Relaxed structures from a DFT study of a neutral Sb atom on Si's site in Cl-covered Si(001)-2×1

They can include metastable forms and reference structures, such as a clean host or a free molecule. Learned potentials proposed many of the starting structures, and made any amorphous part.

A slab (Cl16H32SbSi223), relaxed in r2SCAN+rVV10 with the first 64 atoms held:
272
Lattice="15.3748 0 0 0 15.3748 0 0 0 32.5" pbc="T T F"
H 1.133 1.922 6
H 2.711 1.922 6
H 4.977 1.922 6
H 6.554 1.922 6
H 8.82 1.922 6
H 10.398 1.922 6
H 12.664 1.922 6
H 14.242 1.922 6
H 1.133 5.766 6
H 2.711 5.766 6
H 4.977 5.766 6
H 6.554 5.766 6
H 8.82 5.766 6
H 10.398 5.766 6
H 12.664 5.766 6
H 14.242 5.766 6
H 1.133 9.609 6
H 2.711 9.609 6
H 4.977 9.609 6
H 6.554 9.609 6
H 8.82 9.609 6
H 10.398 9.609 6
H 12.664 9.609 6
H 14.242 9.609 6
H 1.133 13.453 6
H 2.711 13.453 6
H 4.977 13.453 6
H 6.554 13.453 6
H 8.82 13.453 6
H 10.398 13.453 6
H 12.664 13.453 6
H 14.242 13.453 6
Si 0 1.922 6.968
Si 3.844 1.922 6.968
Si 7.687 1.922 6.968
Si 11.531 1.922 6.968
Si 0 5.766 6.968
Si 3.844 5.766 6.968
Si 7.687 5.766 6.968
Si 11.531 5.766 6.968
Si 0 9.609 6.968
Si 3.844 9.609 6.968
Si 7.687 9.609 6.968
Si 11.531 9.609 6.968
Si 0 13.453 6.968
Si 3.844 13.453 6.968
Si 7.687 13.453 6.968
Si 11.531 13.453 6.968
Si 0 0 8.327
Si 3.844 0 8.327
Si 7.687 0 8.327
Si 11.531 0 8.327
Si 0 3.844 8.327
Si 3.844 3.844 8.327
Si 7.687 3.844 8.327
Si 11.531 3.844 8.327
Si 0 7.687 8.327
Si 3.844 7.687 8.327
Si 7.687 7.687 8.327
Si 11.531 7.687 8.327
Si 0 11.531 8.327
Si 3.844 11.531 8.327
Si 7.687 11.531 8.327
Si 11.531 11.531 8.327
Si 1.922 0.001 9.68
Si 5.765 0 9.687
Si 9.609 0 9.681
Si 13.453 0 9.687
Si 1.922 3.844 9.681
Si 5.765 3.844 9.687
Si 9.609 3.844 9.681
Si 13.453 3.844 9.687
Si 1.922 7.687 9.681
Si 5.765 7.688 9.687
Si 9.609 7.687 9.681
Si 13.453 7.688 9.687
Si 1.922 11.53 9.68
Si 5.765 11.531 9.687
Si 9.609 11.531 9.681
Si 13.453 11.531 9.687
Si 1.922 1.922 11.038
Si 5.765 1.922 11.049
Si 9.609 1.922 11.038
Si 13.454 1.922 11.048
Si 1.922 5.766 11.037
Si 5.765 5.766 11.048
Si 9.609 5.766 11.038
Si 13.454 5.765 11.048
Si 1.922 9.609 11.038
Si 5.765 9.609 11.048
Si 9.609 9.609 11.038
Si 13.454 9.609 11.049
Si 1.922 13.453 11.033
Si 5.765 13.453 11.048
Si 9.609 13.453 11.037
Si 13.454 13.453 11.048
Si 0.007 1.922 12.403
Si 3.837 1.922 12.403
Si 7.693 1.922 12.402
Si 11.525 1.921 12.402
Si 0.007 5.765 12.402
Si 3.837 5.766 12.402
Si 7.693 5.766 12.402
Si 11.526 5.765 12.402
Si 0.007 9.609 12.403
Si 3.836 9.609 12.403
Si 7.693 9.61 12.402
Si 11.525 9.609 12.402
Si 0.009 13.453 12.399
Si 3.835 13.453 12.399
Si 7.693 13.453 12.401
Si 11.525 13.453 12.401
Si 7.697 -0.001 13.76
Si 11.522 -0.001 13.76
Si 0.011 3.844 13.762
Si 3.833 3.845 13.762
Si 7.696 3.844 13.76
Si 11.523 3.843 13.76
Si 0.011 7.687 13.762
Si 3.833 7.687 13.762
Si 7.696 7.688 13.76
Si 11.523 7.687 13.76
Si 0.013 11.534 13.759
Si 3.83 11.533 13.759
Si 7.696 11.532 13.76
Si 11.522 11.532 13.76
Si 0.014 15.373 13.759
Si 3.831 15.372 13.759
Si 1.922 0 15.143
Si 1.922 3.844 15.144
Si 5.765 3.844 15.099
Si 9.61 3.841 15.137
Si 13.454 3.843 15.099
Si 1.921 7.687 15.144
Si 5.765 7.688 15.099
Si 9.609 7.69 15.137
Si 13.454 7.687 15.099
Si 1.921 11.531 15.143
Si 5.761 11.537 15.094
Si 9.609 11.533 15.139
Si 13.456 11.536 15.094
Si 5.763 15.37 15.094
Si 9.61 15.373 15.139
Si 13.457 15.369 15.094
Si 5.756 1.916 16.442
Si 13.463 1.915 16.442
Si 5.755 9.616 16.442
Si 13.462 9.615 16.442
Si 1.923 1.923 16.513
Si 9.61 1.921 16.506
Si 1.922 5.766 16.514
Si 5.763 5.766 16.453
Si 9.609 5.766 16.504
Si 13.456 5.765 16.453
Si 1.921 9.608 16.513
Si 9.609 9.61 16.506
Si 1.922 13.453 16.512
Si 5.763 13.453 16.453
Si 9.609 13.453 16.512
Si 13.455 13.453 16.453
Si 3.875 1.922 17.844
Si 7.649 1.904 17.825
Si 11.571 1.906 17.825
Si 15.345 1.918 17.843
Si 3.876 5.767 17.846
Si 7.659 5.764 17.836
Si 11.56 5.767 17.836
Si 15.343 5.764 17.846
Si 3.873 9.613 17.843
Si 7.647 9.625 17.825
Si 11.57 9.628 17.825
Si 15.344 9.609 17.844
Si 3.875 13.455 17.844
Si 7.655 13.452 17.841
Si 11.564 13.454 17.841
Si 15.344 13.451 17.844
Si 3.888 0.001 19.205
Si 11.58 -0.001 19.204
Si 3.89 3.845 19.205
Si 7.61 3.828 19.175
Si 11.613 3.831 19.174
Si 15.331 3.841 19.204
Si 3.888 7.69 19.204
Si 7.606 7.7 19.174
Si 11.608 7.703 19.175
Si 15.329 7.686 19.205
Si 3.887 11.534 19.205
Si 7.639 11.532 19.204
Si 11.579 11.535 19.204
Si 15.331 11.53 19.205
Si 7.639 15.371 19.204
Si 15.331 15.372 19.205
Si 9.613 3.668 20.356
Si 9.605 7.863 20.356
Si 1.921 -0.001 20.473
Si 1.924 3.839 20.471
Si 1.92 7.692 20.471
Si 1.923 11.532 20.473
Si 9.61 11.549 20.466
Si 9.609 15.356 20.466
Si 5.763 3.839 20.664
Si 13.456 3.838 20.663
Si 5.762 7.693 20.663
Si 13.456 7.692 20.664
Si 5.763 11.536 20.654
Si 13.453 11.534 20.654
Si 5.765 15.371 20.654
Si 13.456 15.37 20.654
Si 1.922 1.92 21.801
Si 9.611 1.873 21.824
Si 1.922 5.766 21.791
Sb 9.609 5.766 21.804
Si 1.921 9.611 21.801
Si 9.607 9.658 21.824
Si 1.922 13.453 21.803
Si 9.609 13.453 21.807
Si 5.762 1.916 22.054
Si 13.459 1.915 22.053
Si 5.736 5.767 22.054
Si 13.483 5.764 22.054
Si 5.76 9.617 22.053
Si 13.457 9.615 22.054
Si 5.762 13.454 22.05
Si 13.457 13.452 22.05
Si 0.101 1.92 23.294
Si 3.744 1.918 23.294
Si 7.778 1.915 23.302
Si 11.444 1.912 23.302
Si 0.117 5.767 23.295
Si 3.727 5.764 23.295
Si 0.1 9.613 23.294
Si 3.743 9.611 23.294
Si 7.775 9.619 23.302
Si 11.44 9.616 23.302
Si 11.438 13.449 23.29
Si 0.097 13.455 23.294
Si 3.746 13.451 23.294
Si 7.78 13.456 23.29
Si 7.646 5.769 23.463
Si 11.573 5.762 23.463
Si 0.715 -0.001 24.51
Si 0.715 3.84 24.51
Si 3.13 3.837 24.51
Si 0.714 7.694 24.51
Si 3.129 7.691 24.51
Si 0.714 11.534 24.51
Si 3.129 11.532 24.51
Si 8.4 11.542 24.514
Si 10.815 11.537 24.513
Si 3.13 15.372 24.51
Si 8.404 15.369 24.513
Si 10.818 15.364 24.513
Si 8.399 3.814 24.555
Si 10.823 3.809 24.557
Si 8.395 7.723 24.557
Si 10.82 7.717 24.555
Cl 0.004 0.004 26.443
Cl 3.839 0 26.443
Cl 3.851 3.846 26.44
Cl 15.371 3.851 26.44
Cl 3.849 7.68 26.44
Cl 15.367 7.685 26.44
Cl 0.006 11.532 26.444
Cl 3.84 11.527 26.443
Cl 7.695 11.548 26.448
Cl 11.525 11.539 26.446
Cl 7.694 15.367 26.446
Cl 11.524 15.358 26.448
Cl 7.726 3.779 26.499
Cl 11.499 3.774 26.501
Cl 7.72 7.757 26.501
Cl 11.493 7.752 26.499

A slab (Cl16H32SbSi223), relaxed in r2SCAN+rVV10 with the first 64 atoms held:
272
Lattice="15.3748 0 0 0 15.3748 0 0 0 32.5" pbc="T T F"
H 1.133 1.922 6
H 2.711 1.922 6
H 4.977 1.922 6
H 6.554 1.922 6
H 8.82 1.922 6
H 10.398 1.922 6
H 12.664 1.922 6
H 14.242 1.922 6
H 1.133 5.766 6
H 2.711 5.766 6
H 4.977 5.766 6
H 6.554 5.766 6
H 8.82 5.766 6
H 10.398 5.766 6
H 12.664 5.766 6
H 14.242 5.766 6
H 1.133 9.609 6
H 2.711 9.609 6
H 4.977 9.609 6
H 6.554 9.609 6
H 8.82 9.609 6
H 10.398 9.609 6
H 12.664 9.609 6
H 14.242 9.609 6
H 1.133 13.453 6
H 2.711 13.453 6
H 4.977 13.453 6
H 6.554 13.453 6
H 8.82 13.453 6
H 10.398 13.453 6
H 12.664 13.453 6
H 14.242 13.453 6
Si 0 1.922 6.968
Si 3.844 1.922 6.968
Si 7.687 1.922 6.968
Si 11.531 1.922 6.968
Si 0 5.766 6.968
Si 3.844 5.766 6.968
Si 7.687 5.766 6.968
Si 11.531 5.766 6.968
Si 0 9.609 6.968
Si 3.844 9.609 6.968
Si 7.687 9.609 6.968
Si 11.531 9.609 6.968
Si 0 13.453 6.968
Si 3.844 13.453 6.968
Si 7.687 13.453 6.968
Si 11.531 13.453 6.968
Si 0 0 8.327
Si 3.844 0 8.327
Si 7.687 0 8.327
Si 11.531 0 8.327
Si 0 3.844 8.327
Si 3.844 3.844 8.327
Si 7.687 3.844 8.327
Si 11.531 3.844 8.327
Si 0 7.687 8.327
Si 3.844 7.687 8.327
Si 7.687 7.687 8.327
Si 11.531 7.687 8.327
Si 0 11.531 8.327
Si 3.844 11.531 8.327
Si 7.687 11.531 8.327
Si 11.531 11.531 8.327
Si 1.922 0 9.681
Si 5.766 0 9.686
Si 9.609 0 9.681
Si 13.453 0 9.683
Si 1.922 3.843 9.682
Si 5.766 3.843 9.687
Si 9.609 3.843 9.681
Si 13.453 3.843 9.686
Si 1.922 7.688 9.682
Si 5.766 7.687 9.687
Si 9.609 7.687 9.682
Si 13.453 7.687 9.686
Si 1.922 11.532 9.681
Si 5.766 11.532 9.687
Si 9.609 11.532 9.682
Si 13.453 11.532 9.686
Si 1.922 1.921 11.039
Si 5.766 1.921 11.048
Si 9.61 1.921 11.039
Si 13.453 1.919 11.045
Si 1.921 5.765 11.039
Si 5.766 5.765 11.048
Si 9.61 5.765 11.038
Si 13.453 5.765 11.047
Si 1.921 9.61 11.038
Si 5.765 9.61 11.048
Si 9.61 9.609 11.039
Si 13.453 9.609 11.047
Si 1.922 13.454 11.039
Si 5.765 13.454 11.048
Si 9.609 13.454 11.039
Si 13.453 13.456 11.045
Si 0.004 1.919 12.4
Si 3.838 1.92 12.403
Si 7.693 1.92 12.403
Si 11.527 1.918 12.4
Si 0.005 5.765 12.402
Si 3.838 5.764 12.402
Si 7.694 5.764 12.402
Si 11.526 5.764 12.402
Si 0.005 9.61 12.402
Si 3.837 9.611 12.402
Si 7.693 9.611 12.402
Si 11.526 9.61 12.402
Si 0.004 13.457 12.4
Si 3.838 13.455 12.403
Si 7.693 13.455 12.403
Si 11.527 13.456 12.4
Si 0.009 0 13.764
Si 3.835 0 13.765
Si 7.697 0 13.765
Si 11.522 0 13.764
Si 0.005 3.84 13.756
Si 3.834 3.842 13.76
Si 7.698 3.842 13.76
Si 11.527 3.839 13.756
Si 0.007 7.688 13.76
Si 3.832 7.688 13.758
Si 7.699 7.687 13.758
Si 11.524 7.687 13.76
Si 0.004 11.536 13.756
Si 3.833 11.533 13.76
Si 7.697 11.533 13.76
Si 11.526 11.535 13.756
Si 1.922 0.001 15.144
Si 5.766 0 15.105
Si 9.609 -0.001 15.144
Si 13.453 0 15.104
Si 1.916 3.834 15.131
Si 5.766 3.838 15.099
Si 9.616 3.833 15.132
Si 13.453 3.841 15.103
Si 1.921 7.688 15.139
Si 5.766 7.687 15.095
Si 9.611 7.687 15.139
Si 13.453 7.687 15.104
Si 1.915 11.542 15.132
Si 5.765 11.537 15.099
Si 9.615 11.541 15.131
Si 13.453 11.534 15.103
Si 5.766 5.765 16.445
Si 5.765 9.61 16.445
Si 1.921 1.922 16.515
Si 5.766 1.922 16.46
Si 9.611 1.92 16.515
Si 13.453 1.921 16.457
Si 1.906 5.756 16.495
Si 9.627 5.755 16.495
Si 13.453 5.764 16.455
Si 1.905 9.62 16.495
Si 9.626 9.619 16.495
Si 13.453 9.611 16.455
Si 1.92 13.455 16.515
Si 5.765 13.453 16.46
Si 9.61 13.453 16.515
Si 13.453 13.453 16.457
Si 3.874 1.921 17.848
Si 7.658 1.916 17.847
Si 11.562 1.921 17.846
Si 15.345 1.921 17.846
Si 3.861 5.731 17.813
Si 7.671 5.726 17.813
Si 11.564 5.763 17.847
Si 15.343 5.762 17.847
Si 3.86 9.648 17.813
Si 7.67 9.644 17.813
Si 11.563 9.613 17.847
Si 15.342 9.612 17.847
Si 3.873 13.458 17.847
Si 7.657 13.454 17.848
Si 11.561 13.454 17.846
Si 15.344 13.453 17.846
Si 3.731 7.691 19.086
Si 7.8 7.684 19.086
Si 3.887 0.002 19.213
Si 11.575 0.001 19.206
Si 15.331 -0.001 19.206
Si 3.882 3.839 19.215
Si 7.651 3.835 19.214
Si 11.58 3.843 19.207
Si 15.327 3.841 19.207
Si 11.593 7.688 19.203
Si 15.313 7.687 19.203
Si 3.881 11.54 19.214
Si 7.649 11.536 19.215
Si 11.579 11.533 19.207
Si 15.326 11.532 19.207
Si 7.644 15.372 19.213
Si 1.92 0.001 20.48
Si 9.612 -0.001 20.48
Si 1.916 3.839 20.48
Si 9.617 3.837 20.48
Si 1.881 7.689 20.497
Si 9.651 7.686 20.497
Si 1.915 11.538 20.48
Si 9.615 11.536 20.48
Si 5.766 0 20.663
Si 13.453 0 20.652
Si 5.767 3.804 20.659
Si 13.454 3.843 20.661
Sb 5.766 7.687 20.676
Si 13.453 7.687 20.665
Si 13.452 11.532 20.661
Si 5.764 11.571 20.659
Si 1.919 1.92 21.813
Si 9.613 1.918 21.813
Si 1.92 5.757 21.813
Si 9.613 5.754 21.814
Si 1.918 9.62 21.814
Si 9.611 9.618 21.813
Si 1.918 13.456 21.813
Si 9.612 13.454 21.813
Si 13.453 1.918 22.048
Si 13.453 13.457 22.048
Si 5.766 1.905 22.073
Si 13.454 5.764 22.056
Si 13.452 9.611 22.056
Si 5.765 13.47 22.073
Si 5.767 5.599 22.197
Si 5.764 9.775 22.197
Si 0.089 1.92 23.296
Si 3.741 1.919 23.306
Si 7.792 1.92 23.306
Si 11.443 1.915 23.297
Si 3.712 5.745 23.344
Si 7.821 5.746 23.345
Si 0.094 5.765 23.304
Si 11.439 5.76 23.305
Si 0.093 9.615 23.305
Si 3.71 9.629 23.345
Si 7.819 9.63 23.344
Si 11.437 9.61 23.304
Si 0.088 13.46 23.297
Si 3.739 13.454 23.306
Si 7.791 13.456 23.306
Si 11.443 13.455 23.296
Si 0.705 0.002 24.517
Si 3.12 0 24.52
Si 8.411 0 24.52
Si 0.689 3.836 24.524
Si 3.1 3.818 24.546
Si 8.433 3.819 24.546
Si 10.844 3.831 24.524
Si 0.706 7.69 24.521
Si 3.124 7.687 24.542
Si 8.407 7.688 24.542
Si 10.825 7.685 24.521
Si 0.687 11.543 24.524
Si 10.843 11.539 24.524
Si 3.098 11.556 24.546
Si 8.431 11.556 24.546
Si 10.826 15.372 24.517
Cl 7.701 0.002 26.453
Cl 15.372 0.004 26.45
Cl 3.812 3.824 26.477
Cl 7.721 3.827 26.478
Cl 11.563 3.837 26.453
Cl 15.344 3.844 26.453
Cl 3.834 7.685 26.473
Cl 7.698 7.689 26.473
Cl 11.534 7.684 26.454
Cl 15.372 7.69 26.454
Cl 3.81 11.548 26.478
Cl 11.562 11.53 26.453
Cl 15.343 11.538 26.453
Cl 7.719 11.551 26.477
Cl 3.831 15.373 26.453
Cl 11.534 15.371 26.45

A slab (Cl16H32SbSi223), relaxed in r2SCAN+rVV10 with the first 64 atoms held:
272
Lattice="15.3748 0 0 0 15.3748 0 0 0 32.5" pbc="T T F"
H 1.133 1.922 6
H 2.711 1.922 6
H 4.977 1.922 6
H 6.554 1.922 6
H 8.82 1.922 6
H 10.398 1.922 6
H 12.664 1.922 6
H 14.242 1.922 6
H 1.133 5.766 6
H 2.711 5.766 6
H 4.977 5.766 6
H 6.554 5.766 6
H 8.82 5.766 6
H 10.398 5.766 6
H 12.664 5.766 6
H 14.242 5.766 6
H 1.133 9.609 6
H 2.711 9.609 6
H 4.977 9.609 6
H 6.554 9.609 6
H 8.82 9.609 6
H 10.398 9.609 6
H 12.664 9.609 6
H 14.242 9.609 6
H 1.133 13.453 6
H 2.711 13.453 6
H 4.977 13.453 6
H 6.554 13.453 6
H 8.82 13.453 6
H 10.398 13.453 6
H 12.664 13.453 6
H 14.242 13.453 6
Si 0 1.922 6.968
Si 3.844 1.922 6.968
Si 7.687 1.922 6.968
Si 11.531 1.922 6.968
Si 0 5.766 6.968
Si 3.844 5.766 6.968
Si 7.687 5.766 6.968
Si 11.531 5.766 6.968
Si 0 9.609 6.968
Si 3.844 9.609 6.968
Si 7.687 9.609 6.968
Si 11.531 9.609 6.968
Si 0 13.453 6.968
Si 3.844 13.453 6.968
Si 7.687 13.453 6.968
Si 11.531 13.453 6.968
Si 0 0 8.327
Si 3.844 0 8.327
Si 7.687 0 8.327
Si 11.531 0 8.327
Si 0 3.844 8.327
Si 3.844 3.844 8.327
Si 7.687 3.844 8.327
Si 11.531 3.844 8.327
Si 0 7.687 8.327
Si 3.844 7.687 8.327
Si 7.687 7.687 8.327
Si 11.531 7.687 8.327
Si 0 11.531 8.327
Si 3.844 11.531 8.327
Si 7.687 11.531 8.327
Si 11.531 11.531 8.327
Si 1.922 0 9.677
Si 5.766 0 9.686
Si 9.609 0 9.68
Si 13.453 0 9.686
Si 1.922 3.843 9.681
Si 5.765 3.843 9.687
Si 9.609 3.843 9.681
Si 13.453 3.843 9.687
Si 1.922 7.687 9.681
Si 5.766 7.687 9.687
Si 9.609 7.687 9.682
Si 13.453 7.687 9.687
Si 1.922 11.531 9.681
Si 5.765 11.532 9.687
Si 9.609 11.532 9.681
Si 13.453 11.531 9.687
Si 1.922 1.919 11.034
Si 5.766 1.922 11.049
Si 9.609 1.921 11.038
Si 13.453 1.921 11.049
Si 1.922 5.766 11.037
Si 5.765 5.765 11.049
Si 9.609 5.765 11.038
Si 13.454 5.765 11.049
Si 1.922 9.609 11.037
Si 5.765 9.61 11.049
Si 9.609 9.61 11.038
Si 13.454 9.61 11.049
Si 1.922 13.455 11.034
Si 5.765 13.454 11.049
Si 9.609 13.454 11.038
Si 13.453 13.453 11.049
Si 0.009 1.918 12.4
Si 3.836 1.919 12.4
Si 7.694 1.921 12.403
Si 11.525 1.92 12.403
Si 0.007 5.765 12.402
Si 3.836 5.765 12.402
Si 7.693 5.765 12.402
Si 11.525 5.764 12.402
Si 0.007 9.61 12.402
Si 3.836 9.61 12.402
Si 7.693 9.611 12.402
Si 11.525 9.61 12.402
Si 0.008 13.456 12.4
Si 3.835 13.456 12.4
Si 7.694 13.455 12.403
Si 11.524 13.454 12.403
Si 0.011 0 13.763
Si 3.833 0 13.763
Si 7.697 0 13.764
Si 11.521 0 13.764
Si 0.016 3.839 13.756
Si 3.829 3.84 13.756
Si 7.697 3.843 13.761
Si 11.522 3.842 13.76
Si 0.013 7.687 13.761
Si 3.831 7.687 13.761
Si 7.695 7.688 13.759
Si 11.524 7.687 13.759
Si 0.015 11.535 13.756
Si 3.828 11.535 13.756
Si 7.696 11.533 13.76
Si 11.521 11.532 13.761
Si 1.922 0 15.144
Si 5.765 0 15.102
Si 9.609 0 15.144
Si 13.453 0 15.102
Si 1.922 3.841 15.144
Si 5.76 3.833 15.09
Si 9.61 3.84 15.142
Si 13.46 3.833 15.091
Si 1.922 7.687 15.145
Si 5.764 7.688 15.099
Si 9.609 7.687 15.136
Si 13.455 7.687 15.098
Si 1.922 11.534 15.143
Si 5.759 11.542 15.091
Si 9.608 11.535 15.142
Si 13.459 11.542 15.09
Si 5.749 5.755 16.437
Si 13.471 5.754 16.437
Si 5.748 9.621 16.437
Si 13.47 9.62 16.437
Si 1.922 1.921 16.515
Si 5.764 1.921 16.456
Si 9.61 1.922 16.516
Si 13.456 1.92 16.456
Si 1.923 5.763 16.513
Si 9.61 5.768 16.506
Si 1.921 9.611 16.513
Si 9.609 9.607 16.506
Si 1.922 13.454 16.515
Si 5.763 13.455 16.456
Si 9.609 13.453 16.516
Si 13.455 13.454 16.456
Si 3.875 1.921 17.847
Si 7.656 1.918 17.845
Si 11.563 1.919 17.844
Si 15.345 1.918 17.847
Si 7.642 5.732 17.815
Si 11.578 5.734 17.815
Si 3.873 5.763 17.847
Si 15.347 5.759 17.846
Si 3.872 9.615 17.846
Si 7.641 9.641 17.815
Si 11.576 9.642 17.815
Si 15.345 9.612 17.847
Si 3.874 13.457 17.847
Si 7.655 13.456 17.844
Si 11.563 13.457 17.845
Si 15.344 13.454 17.847
Si 7.469 7.687 19.098
Si 11.75 7.688 19.098
Si 3.889 0.002 19.21
Si 7.641 -0.001 19.21
Si 11.578 0.001 19.21
Si 3.887 3.842 19.208
Si 7.634 3.835 19.21
Si 11.586 3.838 19.21
Si 15.333 3.839 19.207
Si 3.873 7.69 19.202
Si 15.346 7.685 19.202
Si 3.886 11.536 19.207
Si 7.632 11.537 19.21
Si 11.585 11.539 19.21
Si 15.332 11.532 19.207
Si 15.329 15.373 19.21
Si 1.922 0 20.477
Si 9.609 0 20.475
Si 1.923 3.841 20.477
Si 9.61 3.8 20.463
Si 1.922 7.687 20.481
Sb 9.609 7.687 20.475
Si 1.921 11.534 20.477
Si 9.608 11.575 20.463
Si 5.766 0 20.662
Si 13.453 0 20.662
Si 5.76 3.837 20.663
Si 13.459 3.837 20.663
Si 5.722 7.689 20.683
Si 13.497 7.686 20.683
Si 5.759 11.538 20.663
Si 13.458 11.538 20.662
Si 1.923 1.921 21.807
Si 9.61 1.906 21.818
Si 1.922 5.763 21.804
Si 1.921 9.612 21.804
Si 1.921 13.454 21.807
Si 9.608 13.468 21.818
Si 9.61 5.599 21.93
Si 9.609 9.775 21.93
Si 5.765 1.919 22.061
Si 13.455 1.918 22.061
Si 5.758 5.755 22.061
Si 13.461 5.753 22.063
Si 5.758 9.622 22.062
Si 13.46 9.62 22.061
Si 5.764 13.457 22.061
Si 13.454 13.456 22.061
Si 0.099 1.922 23.299
Si 3.746 1.919 23.299
Si 7.783 1.923 23.306
Si 11.437 1.919 23.305
Si 0.104 5.764 23.301
Si 3.74 5.762 23.301
Si 0.103 9.612 23.301
Si 3.739 9.61 23.301
Si 0.098 13.455 23.299
Si 3.744 13.453 23.298
Si 7.782 13.455 23.305
Si 11.436 13.452 23.305
Si 7.751 5.747 23.351
Si 11.468 5.743 23.353
Si 7.751 9.632 23.353
Si 11.467 9.627 23.35
Si 0.714 0.001 24.515
Si 3.13 -0.001 24.515
Si 8.401 0.002 24.52
Si 0.715 3.841 24.516
Si 3.13 3.839 24.516
Si 0.714 7.688 24.515
Si 3.13 7.686 24.515
Si 8.401 7.689 24.526
Si 10.817 7.686 24.525
Si 0.713 11.536 24.516
Si 3.128 11.534 24.516
Si 10.817 15.373 24.519
Si 8.398 3.825 24.556
Si 10.82 3.822 24.555
Si 10.821 11.55 24.555
Si 8.398 11.553 24.555
Cl 0.004 0.003 26.448
Cl 0.001 3.847 26.448
Cl 3.844 3.841 26.448
Cl 0 7.689 26.447
Cl 3.844 7.687 26.447
Cl -0.001 11.532 26.448
Cl 3.842 11.527 26.448
Cl 3.84 15.373 26.448
Cl 7.696 0.001 26.454
Cl 7.697 3.807 26.491
Cl 11.52 3.797 26.491
Cl 7.71 7.689 26.465
Cl 11.508 7.685 26.464
Cl 7.698 11.578 26.491
Cl 11.521 11.568 26.491
Cl 11.522 15.372 26.454
